Relaxed surfaces of BiCu3Se4 (I-42m)

Miller indices refer to the conventional cell with roughly a = 5.8 Å, c = 11.5 Å. A slab's termination, or an adsorbate's site, needn't be the most stable one. Unless it was free, the lattice is the bulk crystal's, which may come from another functional.

A (102) slab (4 Bi, 12 Cu and 16 Se atoms), relaxed in r2SCAN:
32
Lattice="5.7347 0 0 0 16.1496 0 0 0 20.9588" pbc="T T F"
Bi 5.377 16.096 7.23
Se 1.437 1.921 7.416
Se 1.247 5.965 7.421
Se 1.442 14.126 7.404
Se 1.299 10.223 7.669
Cu 0.377 3.891 8.015
Cu 0.572 8.101 7.977
Cu 0.243 12.221 8.026
Se 3.987 12.262 9.246
Cu 2.762 1.832 9.397
Se 4.267 3.7 9.443
Cu 2.846 10.122 9.441
Se 4.585 8.466 9.451
Cu 2.639 14.26 9.466
Bi 2.89 6.081 9.573
Se 4.184 16.09 9.656
Se 1.316 2.025 11.303
Bi 0.022 12.035 11.385
Cu 5.506 3.855 11.493
Cu 5.713 7.994 11.518
Se 1.718 9.649 11.507
Se 1.4 14.415 11.516
Cu 5.629 0.134 11.561
Se 1.12 5.853 11.712
Cu 3.11 5.894 12.933
Cu 3.244 14.225 12.944
Cu 3.439 10.014 12.982
Se 4.167 7.892 13.29
Se 4.304 0.045 13.542
Se 4.114 12.15 13.538
Se 4.31 3.99 13.555
Bi 2.51 2.019 13.729

A (102) slab with H added as an adsorbate (4 Bi, 12 Cu, 1 H and 16 Se atoms), relaxed in r2SCAN with the first 16 atoms held:
33
Lattice="5.7347 0 0 0 16.1496 0 0 0 20.9588" pbc="T T F"
Bi 5.377 16.096 5.98
Se 1.437 1.921 6.166
Se 1.247 5.965 6.171
Se 1.442 14.126 6.154
Se 1.299 10.223 6.419
Cu 0.572 8.101 6.727
Cu 0.377 3.891 6.765
Cu 0.243 12.221 6.776
Se 3.987 12.262 7.996
Cu 2.762 1.832 8.147
Se 4.267 3.7 8.193
Se 4.585 8.466 8.201
Cu 2.846 10.122 8.191
Cu 2.639 14.26 8.216
Bi 2.89 6.081 8.323
Se 4.184 16.09 8.406
Se 1.335 2.037 10.063
Cu 5.521 3.876 10.236
Cu 0.002 7.996 10.239
Bi 0.024 12.057 10.177
Cu 5.683 0.115 10.296
Se 1.651 9.723 10.256
Se 1.472 14.403 10.294
Se 1.166 5.885 10.474
Cu 3.114 5.77 11.717
Cu 3.298 14.168 11.747
Cu 3.357 10.101 11.751
Se 4.172 7.895 12.089
Se 4.353 0.018 12.277
Se 4.417 3.968 12.359
Se 4.244 12.126 12.41
Bi 2.582 2.011 12.475
H 5.122 7.829 13.215

A (102) slab with H added as an adsorbate (4 Bi, 12 Cu, 1 H and 16 Se atoms), relaxed in r2SCAN with the first 16 atoms held:
33
Lattice="5.7347 0 0 0 16.1496 0 0 0 20.9588" pbc="T T F"
Bi 5.377 16.096 5.98
Se 1.437 1.921 6.166
Se 1.247 5.965 6.171
Se 1.442 14.126 6.154
Se 1.299 10.223 6.419
Cu 0.572 8.101 6.727
Cu 0.377 3.891 6.765
Cu 0.243 12.221 6.776
Se 3.987 12.262 7.996
Cu 2.762 1.832 8.147
Se 4.267 3.7 8.193
Se 4.585 8.466 8.201
Cu 2.846 10.122 8.191
Cu 2.639 14.26 8.216
Bi 2.89 6.081 8.323
Se 4.184 16.09 8.406
Se 1.326 2.048 10.085
Cu 5.709 0.12 10.222
Cu 5.469 3.885 10.248
Bi 5.724 11.958 10.16
Cu 5.73 8.017 10.271
Se 1.771 9.655 10.291
Se 1.345 14.326 10.258
Se 1.111 5.867 10.459
Cu 3.102 5.912 11.685
Cu 3.122 13.944 11.683
Cu 3.447 10.056 11.809
Se 4.157 7.913 12.017
Se 4.07 16.124 12.075
Se 4.311 4.017 12.355
Bi 2.392 2.206 12.514
Se 4.281 12.117 12.464
H 4.75 16.137 13.384

A (102) slab with S added as an adsorbate (4 Bi, 12 Cu, 1 S and 16 Se atoms), relaxed in r2SCAN with the first 16 atoms held:
33
Lattice="5.7347 0 0 0 16.1496 0 0 0 20.9588" pbc="T T F"
Bi 5.377 16.096 5.98
Se 1.437 1.921 6.166
Se 1.247 5.965 6.171
Se 1.442 14.126 6.154
Se 1.299 10.223 6.419
Cu 0.572 8.101 6.727
Cu 0.377 3.891 6.765
Cu 0.243 12.221 6.776
Se 3.987 12.262 7.996
Cu 2.762 1.832 8.147
Se 4.267 3.7 8.193
Se 4.585 8.466 8.201
Cu 2.846 10.122 8.191
Cu 2.639 14.26 8.216
Bi 2.89 6.081 8.323
Se 4.184 16.09 8.406
Se 1.316 2 10.069
Cu 0.151 7.999 10.157
Se 1.288 14.356 10.2
Cu 5.61 0.133 10.32
Cu 5.455 3.807 10.262
Se 1.805 9.737 10.313
Bi 5.617 11.985 10.261
Se 1.118 5.807 10.447
Cu 3.069 14.168 11.668
Cu 3.022 5.656 11.759
Se 4.221 7.71 11.862
Cu 3.361 9.909 12.038
Se 4.255 16.076 12.266
Se 4.359 3.886 12.395
Bi 2.506 1.936 12.494
Se 3.973 12.195 12.454
S 4.66 9.001 13.571

A (102) slab with S added as an adsorbate (4 Bi, 12 Cu, 1 S and 16 Se atoms), relaxed in r2SCAN with the first 16 atoms held:
33
Lattice="5.7347 0 0 0 16.1496 0 0 0 20.9588" pbc="T T F"
Bi 5.377 16.096 5.98
Se 1.437 1.921 6.166
Se 1.247 5.965 6.171
Se 1.442 14.126 6.154
Se 1.299 10.223 6.419
Cu 0.572 8.101 6.727
Cu 0.377 3.891 6.765
Cu 0.243 12.221 6.776
Se 3.987 12.262 7.996
Cu 2.762 1.832 8.147
Se 4.267 3.7 8.193
Se 4.585 8.466 8.201
Cu 2.846 10.122 8.191
Cu 2.639 14.26 8.216
Bi 2.89 6.081 8.323
Se 4.184 16.09 8.406
Se 1.285 1.995 10.023
Cu 5.531 3.848 10.231
Cu 0.024 7.994 10.207
Se 1.638 9.763 10.205
Bi 5.68 12.073 10.196
Cu 5.62 0.092 10.321
Se 1.426 14.42 10.274
Se 1.188 5.835 10.522
Cu 3.231 14.236 11.763
Cu 3.119 6.152 11.914
Cu 3.042 10.049 12.028
Se 4.223 4.067 12.207
Se 4.278 0.091 12.297
Bi 2.457 2.057 12.447
Se 5.103 7.474 12.435
Se 4.008 12.127 12.363
S 3.043 8.125 13.043

A (102) slab with H added as an adsorbate (4 Bi, 12 Cu, 1 H and 16 Se atoms), relaxed in HSE06+D4 with the first 16 atoms held:
33
Lattice="5.7347 0 0 0 16.1496 0 0 0 20.9588" pbc="T T F"
Bi 5.377 16.096 5.98
Se 1.437 1.921 6.166
Se 1.247 5.965 6.171
Se 1.442 14.126 6.154
Se 1.299 10.223 6.419
Cu 0.572 8.101 6.727
Cu 0.377 3.891 6.765
Cu 0.243 12.221 6.776
Se 3.987 12.262 7.996
Cu 2.762 1.832 8.147
Se 4.267 3.7 8.193
Se 4.585 8.466 8.201
Cu 2.846 10.122 8.191
Cu 2.639 14.26 8.216
Bi 2.89 6.081 8.323
Se 4.184 16.09 8.406
Se 1.366 2.064 10.058
Bi 0.017 12.139 10.091
Cu 5.566 3.929 10.178
Se 1.544 9.89 10.223
Cu 5.685 0.166 10.259
Cu 5.725 8.043 10.253
Se 1.434 14.401 10.262
Se 1.198 5.953 10.403
Cu 3.151 5.806 11.695
Cu 3.299 10.218 11.682
Cu 3.279 14.181 11.676
Se 4.101 7.998 12.038
Se 4.345 0.049 12.233
Se 4.467 3.988 12.299
Se 4.385 12.181 12.318
Bi 2.641 2.058 12.412
H 5.037 8 13.171

A (102) slab with S added as an adsorbate (4 Bi, 12 Cu, 1 S and 16 Se atoms), relaxed in HSE06+D4 with the first 16 atoms held:
33
Lattice="5.7347 0 0 0 16.1496 0 0 0 20.9588" pbc="T T F"
Bi 5.377 16.096 5.98
Se 1.437 1.921 6.166
Se 1.247 5.965 6.171
Se 1.442 14.126 6.154
Se 1.299 10.223 6.419
Cu 0.572 8.101 6.727
Cu 0.377 3.891 6.765
Cu 0.243 12.221 6.776
Se 3.987 12.262 7.996
Cu 2.762 1.832 8.147
Se 4.267 3.7 8.193
Se 4.585 8.466 8.201
Cu 2.846 10.122 8.191
Cu 2.639 14.26 8.216
Bi 2.89 6.081 8.323
Se 4.184 16.09 8.406
Se 1.373 2.025 10.082
Cu 0.151 7.997 10.149
Bi 5.691 12.029 10.134
Se 1.22 14.403 10.149
Cu 5.495 3.822 10.223
Cu 5.59 0.219 10.311
Se 1.796 9.757 10.296
Se 1.155 5.826 10.372
Cu 3.063 14.233 11.544
Cu 3.018 5.666 11.759
Se 4.205 7.792 11.848
Cu 3.411 9.993 11.946
Se 4.093 12.261 12.274
Se 4.241 16.136 12.26
Se 4.422 3.93 12.359
Bi 2.562 2.012 12.467
S 4.809 9.133 13.43
